Relaxed structures from a DFT study of the gas-phase ligand exchange Ir(EtCp)(cod) + Al(CH3)3 → Ir(CH3)(cod) + Al(EtCp)(CH3)2; cod: 1,5-cyclooctadiene

They can include metastable forms and fragments. Learned potentials proposed many of the starting structures.

A free molecule (15 C, 21 H and 1 Ir atoms, singlet), relaxed in ωB97X-D3(BJ):
37
pbc="F F F"
Ir -0.167 0.374 0.6
C 2.377 -2.47 0.345
H 2.656 -3.488 0.032
H 1.963 -1.935 -0.523
H 3.302 -1.953 0.648
C 1.36 -2.508 1.484
H 1.789 -3.039 2.353
H 0.476 -3.091 1.178
C 0.894 -1.149 1.933
C 1.639 0.06 1.945
H 2.667 0.181 1.604
C 0.798 1.113 2.451
H 1.101 2.15 2.597
C -0.468 0.549 2.808
H -1.302 1.068 3.277
C -0.42 -0.835 2.433
H -1.225 -1.56 2.559
C -0.799 -0.774 -1.042
H -0.652 -1.846 -0.856
C -1.931 -0.174 -0.38
H -2.544 -0.849 0.231
C -2.71 1.005 -0.942
H -3.401 1.343 -0.153
H -3.342 0.691 -1.795
C -1.781 2.165 -1.325
H -2.3 3.125 -1.178
H -1.523 2.129 -2.395
C -0.503 2.146 -0.485
H -0.363 3.03 0.148
C 0.703 1.501 -0.939
H 1.645 1.961 -0.614
C 0.815 0.746 -2.255
H 1.789 0.23 -2.251
H 0.84 1.446 -3.112
C -0.302 -0.295 -2.408
H -1.146 0.111 -2.989
H 0.066 -1.157 -2.987

The reactants' complex (1 Al, 18 C, 30 H and 1 Ir atoms, singlet), relaxed in ωB97X-D3(BJ):
50
pbc="F F F"
Ir 0.694 1.34 0.428
C 3.594 -1.119 -0.114
H 3.965 -2.14 -0.294
H 2.847 -0.877 -0.887
H 4.445 -0.431 -0.242
C 2.982 -1.001 1.28
H 3.745 -1.232 2.045
H 2.188 -1.753 1.409
C 2.404 0.355 1.583
C 2.841 1.611 1.087
H 3.664 1.774 0.393
C 1.993 2.64 1.637
H 2.099 3.71 1.457
C 1.054 2.026 2.526
H 0.317 2.533 3.146
C 1.276 0.612 2.442
H 0.723 -0.156 2.984
C -0.086 -0.245 -0.692
H 0.389 -1.186 -0.394
C -1.097 0.297 0.206
H -1.284 -0.224 1.157
C -2.268 1.146 -0.269
H -2.787 1.509 0.632
H -3.005 0.539 -0.824
C -1.789 2.343 -1.104
H -2.452 3.205 -0.931
H -1.861 2.125 -2.181
C -0.351 2.733 -0.756
H -0.241 3.748 -0.355
C 0.781 2.217 -1.477
H 1.643 2.89 -1.564
C 0.68 1.204 -2.606
H 1.705 0.872 -2.839
H 0.291 1.676 -3.528
C -0.16 -0.015 -2.203
H -1.209 0.103 -2.51
H 0.197 -0.913 -2.727
Al -1.991 -2.162 0.252
C -2.257 -2.58 -1.646
H -2.782 -1.78 -2.195
H -1.326 -2.805 -2.189
H -2.899 -3.478 -1.719
C -3.588 -1.665 1.291
H -3.348 -1.211 2.268
H -4.174 -2.578 1.505
H -4.264 -0.975 0.76
C -0.538 -3.024 1.268
H -0.931 -3.926 1.771
H 0.312 -3.351 0.646
H -0.139 -2.378 2.07

The products' complex (1 Al, 18 C, 30 H and 1 Ir atoms, singlet), relaxed in ωB97X-D3(BJ):
50
pbc="F F F"
Ir 0.569 0.345 0.098
C -0.684 -4.606 2.238
H -1.655 -4.61 2.759
H -0.877 -4.77 1.166
H -0.098 -5.463 2.607
C 0.061 -3.294 2.468
H 0.316 -3.192 3.538
H 1.028 -3.325 1.934
C -0.695 -2.067 2.028
C -1.89 -2.021 1.304
H -2.466 -2.887 0.974
C -2.204 -0.673 0.986
H -3.213 -0.308 0.765
C -1.169 0.162 1.589
H -1.346 1.192 1.898
C -0.243 -0.731 2.201
H 0.614 -0.43 2.811
C 0.167 2.538 0.182
H -0.859 2.673 0.531
C 1.12 2.186 1.143
H 0.776 2.101 2.181
C 2.62 2.353 0.987
H 2.918 3.394 1.213
H 3.104 1.725 1.752
C 3.135 1.933 -0.402
H 3.107 2.78 -1.103
H 4.194 1.646 -0.322
C 2.345 0.762 -0.98
H 2.907 -0.173 -1.077
C 1.23 0.921 -1.842
H 1.043 0.112 -2.555
C 0.699 2.266 -2.293
H -0.256 2.094 -2.81
H 1.38 2.699 -3.048
C 0.481 3.245 -1.128
H -0.355 3.917 -1.37
H 1.36 3.894 -0.992
Al -1.596 -0.02 -1.02
C -2.72 1.591 -1.248
H -3.733 1.263 -1.545
H -2.374 2.272 -2.045
H -2.837 2.195 -0.333
C -1.789 -1.311 -2.487
H -1.125 -1.054 -3.332
H -1.558 -2.349 -2.203
H -2.82 -1.288 -2.88
C 0.772 -1.629 -0.525
H -0.076 -2.307 -0.351
H 1.093 -1.744 -1.573
H 1.598 -2.007 0.111
